Relaxed structures: Fddd TiSi2(111) on Fm-3m Cu(110)

4 cells of TiSi2(111) on 10 of Cu(110), with [10-1] along [1-10]; the film is strained by +3.5% and −3.3% in the plane and +0.0% along its normal. The learned potential PET-MAD placed the film on the substrate, for up to three pairs of terminations. DFT then relaxed up to 6 Å on each side of the interface, with the rest of the substrate held and the rest of the film rigid, and the same atoms of each slab alone.

The interface (100 Cu, 64 Si and 32 Ti atoms), relaxed in r2SCAN+rVV10:
196
Lattice="5.0479 0 0 0 17.8469 0 0 0 40.32" pbc="T T F"
Cu 1.266 1.783 6.985
Cu 3.789 1.783 6.985
Cu 1.266 5.352 6.985
Cu 3.789 5.352 6.985
Cu 1.266 8.921 6.985
Cu 3.789 8.921 6.985
Cu 1.266 12.491 6.985
Cu 3.789 12.491 6.985
Cu 1.266 16.06 6.985
Cu 3.789 16.06 6.985
Cu 0.004 -0.002 8.12
Cu 2.528 -0.002 8.12
Cu 0.004 3.568 8.12
Cu 2.528 3.568 8.12
Cu 0.004 7.137 8.12
Cu 2.528 7.137 8.12
Cu 0.004 10.706 8.12
Cu 2.528 10.706 8.12
Cu 0.004 14.276 8.12
Cu 2.528 14.276 8.12
Cu 1.267 1.785 9.418
Cu 3.791 1.785 9.418
Cu 1.267 5.354 9.418
Cu 3.791 5.354 9.418
Cu 1.267 8.924 9.418
Cu 3.791 8.924 9.418
Cu 1.267 12.493 9.418
Cu 3.791 12.493 9.418
Cu 1.267 16.062 9.418
Cu 3.791 16.062 9.418
Cu 0.001 0 10.653
Cu 2.525 0 10.653
Cu 0.001 3.569 10.653
Cu 2.525 3.569 10.653
Cu 0.001 7.139 10.653
Cu 2.525 7.139 10.653
Cu 0.001 10.708 10.653
Cu 2.525 10.708 10.653
Cu 0.001 14.278 10.653
Cu 2.525 14.278 10.653
Cu 1.262 1.785 11.891
Cu 3.786 1.785 11.891
Cu 1.262 5.354 11.891
Cu 3.786 5.354 11.891
Cu 1.262 8.924 11.891
Cu 3.786 8.924 11.891
Cu 1.262 12.493 11.891
Cu 3.786 12.493 11.891
Cu 1.262 16.062 11.891
Cu 3.786 16.062 11.891
Cu 2.526 0.002 13.146
Cu 5.039 -0.001 13.138
Cu 2.523 14.28 13.12
Cu 5.041 14.284 13.121
Cu 2.521 3.598 13.184
Cu 5.047 3.599 13.17
Cu 0.006 7.149 13.189
Cu 2.531 7.145 13.202
Cu 0.004 10.66 13.164
Cu 2.524 10.664 13.155
Cu 1.25 12.475 14.338
Cu 3.784 12.471 14.313
Cu 1.271 16.068 14.345
Cu 1.248 1.769 14.381
Cu 3.768 1.778 14.396
Cu 3.787 16.063 14.408
Cu 1.27 5.407 14.468
Cu 3.785 5.402 14.492
Cu 1.292 8.894 14.503
Cu 3.795 8.897 14.475
Cu 0.015 14.314 15.586
Cu 2.548 14.284 15.582
Cu 5.02 17.793 15.639
Cu 5.012 3.548 15.658
Cu 2.488 3.557 15.697
Cu 0.042 10.669 15.688
Cu 2.546 10.716 15.662
Cu 2.519 17.779 15.668
Cu 0.019 7.199 15.774
Cu 2.559 7.21 15.912
Cu 1.381 12.543 16.737
Cu 3.966 12.542 16.685
Cu 1.239 1.711 16.846
Cu 1.17 16.005 16.813
Cu 3.763 1.699 16.874
Cu 1.188 5.282 16.968
Cu 3.721 5.286 17.049
Cu 3.726 9.21 17.116
Cu 3.669 15.861 17.087
Cu 1.212 9.081 17.215
Cu 4.918 17.663 18.13
Cu 2.346 0.009 18.202
Cu 0.08 3.381 18.158
Cu 2.596 3.386 18.226
Cu 4.59 7.319 18.154
Cu 2.793 11.25 18.262
Cu 2.795 13.831 18.262
Cu 0.237 14.073 18.295
Cu 2.107 6.985 18.403
Cu 0.167 11.283 18.358
Si 1.692 15.682 19.013
Si 3.815 1.497 19.29
Si 0.257 5.506 19.283
Si 1.545 9.953 19.57
Si 3.28 8.324 19.985
Si 4.221 12.909 20.037
Si 0.738 17.466 20.324
Si 1.87 3.957 20.371
Ti 1.711 12.425 20.437
Ti 0.668 7.849 20.525
Ti 3.301 16.905 20.519
Ti 4.371 3.518 20.616
Ti 4.354 10.527 21.194
Ti 3.139 6.067 21.29
Ti 0.562 15.015 21.334
Ti 1.958 1.625 21.383
Si 3.067 14.468 21.613
Si 4.462 1.123 21.767
Si 0.594 5.559 21.808
Si 1.811 10.027 21.887
Si 4.364 8.148 22.643
Si 0.52 12.602 22.623
Si 3.099 3.685 22.746
Si 1.898 17.061 22.676
Si 0.602 3.217 22.94
Si 1.87 7.67 22.896
Si 3.066 12.147 22.853
Si 4.398 16.604 22.932
Si 1.782 14.75 23.824
Si 3.09 1.363 23.869
Si 4.303 5.834 23.885
Si 0.488 10.29 23.891
Ti 4.295 14.18 24.141
Ti 0.564 0.793 24.187
Ti 1.779 5.271 24.201
Ti 3.03 9.719 24.165
Ti 4.298 3.421 25.104
Ti 0.512 7.882 25.104
Ti 1.774 12.344 25.104
Ti 3.036 16.806 25.104
Si 1.782 2.83 25.421
Si 3.044 7.292 25.421
Si 4.306 11.754 25.421
Si 0.52 16.215 25.421
Si 4.278 1.015 26.366
Si 0.492 5.477 26.366
Si 1.754 9.939 26.366
Si 3.016 14.401 26.366
Si 1.725 0.549 26.622
Si 2.987 5.01 26.622
Si 4.249 9.472 26.622
Si 0.463 13.934 26.622
Si 0.439 3.19 27.563
Si 1.701 7.652 27.563
Si 2.963 12.114 27.563
Si 4.225 16.576 27.563
Ti 2.965 2.607 27.886
Ti 4.227 7.069 27.886
Ti 0.441 11.531 27.886
Ti 1.703 15.993 27.886
Ti 0.407 0.78 28.791
Ti 1.669 5.242 28.791
Ti 2.931 9.703 28.791
Ti 4.193 14.165 28.791
Si 2.96 0.169 29.103
Si 4.223 4.631 29.103
Si 0.437 9.092 29.103
Si 1.699 13.554 29.103
Si 1.597 2.838 30.082
Si 2.859 7.3 30.082
Si 4.121 11.762 30.082
Si 0.335 16.223 30.082
Si 4.12 2.355 30.33
Si 0.334 6.817 30.33
Si 1.597 11.279 30.33
Si 2.858 15.741 30.33
Si 1.567 0.514 31.09
Si 2.829 4.976 31.09
Si 4.09 9.438 31.09
Si 0.304 13.899 31.09
Ti 0.281 4.423 31.667
Ti 1.543 8.884 31.667
Ti 2.805 13.346 31.667
Ti 4.067 17.808 31.667
Ti 2.776 2.575 32.479
Ti 4.038 7.036 32.479
Ti 0.252 11.498 32.479
Ti 1.514 15.96 32.479
Si 0.208 2.109 32.804
Si 1.47 6.571 32.804
Si 2.732 11.033 32.804
Si 3.994 15.494 32.804
Si 1.786 0.407 33.439
Si 3.048 4.869 33.439
Si 4.31 9.331 33.439
Si 0.524 13.793 33.439

The strained slab of Fddd TiSi2(111) alone (64 Si and 32 Ti atoms), relaxed in r2SCAN+rVV10:
96
Lattice="5.0479 0 0 0 17.8469 0 0 0 28" pbc="T T F"
Si 4.138 1.168 6.998
Si 0.351 5.63 6.998
Si 1.614 10.091 6.998
Si 2.876 14.553 6.998
Si 1.948 3.938 7.697
Si 3.21 8.399 7.697
Si 4.473 12.861 7.696
Si 0.687 17.323 7.696
Ti 4.431 3.454 7.991
Ti 0.646 7.916 7.991
Ti 1.908 12.378 7.991
Ti 3.17 16.839 7.991
Ti 1.869 1.607 8.801
Ti 3.131 6.069 8.802
Ti 4.393 10.531 8.801
Ti 0.607 14.992 8.801
Si 4.383 1.091 9.351
Si 0.598 5.553 9.351
Si 1.859 10.015 9.351
Si 3.121 14.477 9.351
Si 3.084 3.676 10.152
Si 4.346 8.137 10.152
Si 0.56 12.599 10.152
Si 1.822 17.061 10.152
Si 0.572 3.203 10.405
Si 1.834 7.665 10.405
Si 3.096 12.126 10.405
Si 4.358 16.588 10.405
Si 3.012 1.362 11.379
Si 4.274 5.824 11.379
Si 0.488 10.286 11.379
Si 1.75 14.748 11.379
Ti 0.502 0.78 11.678
Ti 1.764 5.242 11.678
Ti 3.026 9.704 11.678
Ti 4.288 14.165 11.678
Ti 4.277 3.412 12.61
Ti 0.491 7.874 12.61
Ti 1.753 12.335 12.61
Ti 3.015 16.797 12.61
Si 1.761 2.822 12.927
Si 3.023 7.284 12.927
Si 4.285 11.745 12.927
Si 0.499 16.207 12.927
Si 4.258 1.007 13.872
Si 0.472 5.469 13.872
Si 1.733 9.93 13.872
Si 2.995 14.392 13.872
Si 1.704 0.54 14.128
Si 2.966 5.002 14.128
Si 4.229 9.464 14.128
Si 0.443 13.925 14.128
Si 0.418 3.182 15.069
Si 1.681 7.644 15.069
Si 2.942 12.105 15.069
Si 4.204 16.567 15.069
Ti 2.944 2.599 15.392
Ti 4.206 7.061 15.392
Ti 0.42 11.522 15.392
Ti 1.682 15.984 15.392
Ti 0.386 0.771 16.297
Ti 1.648 5.233 16.297
Ti 2.91 9.695 16.297
Ti 4.172 14.156 16.297
Si 2.94 0.16 16.609
Si 4.202 4.622 16.609
Si 0.416 9.084 16.609
Si 1.678 13.546 16.609
Si 1.576 2.83 17.588
Si 2.838 7.291 17.588
Si 4.1 11.753 17.588
Si 0.314 16.215 17.588
Si 4.1 2.347 17.836
Si 0.314 6.809 17.836
Si 1.576 11.27 17.836
Si 2.838 15.732 17.836
Si 1.546 0.506 18.596
Si 2.808 4.967 18.596
Si 4.07 9.429 18.596
Si 0.284 13.891 18.596
Ti 0.26 4.414 19.173
Ti 1.522 8.876 19.173
Ti 2.784 13.338 19.173
Ti 4.046 17.799 19.173
Ti 2.756 2.566 19.985
Ti 4.018 7.028 19.985
Ti 0.232 11.489 19.985
Ti 1.494 15.951 19.985
Si 0.187 2.101 20.31
Si 1.449 6.563 20.31
Si 2.711 11.024 20.31
Si 3.973 15.486 20.31
Si 1.765 0.399 20.945
Si 3.027 4.861 20.945
Si 4.289 9.322 20.945
Si 0.503 13.784 20.945
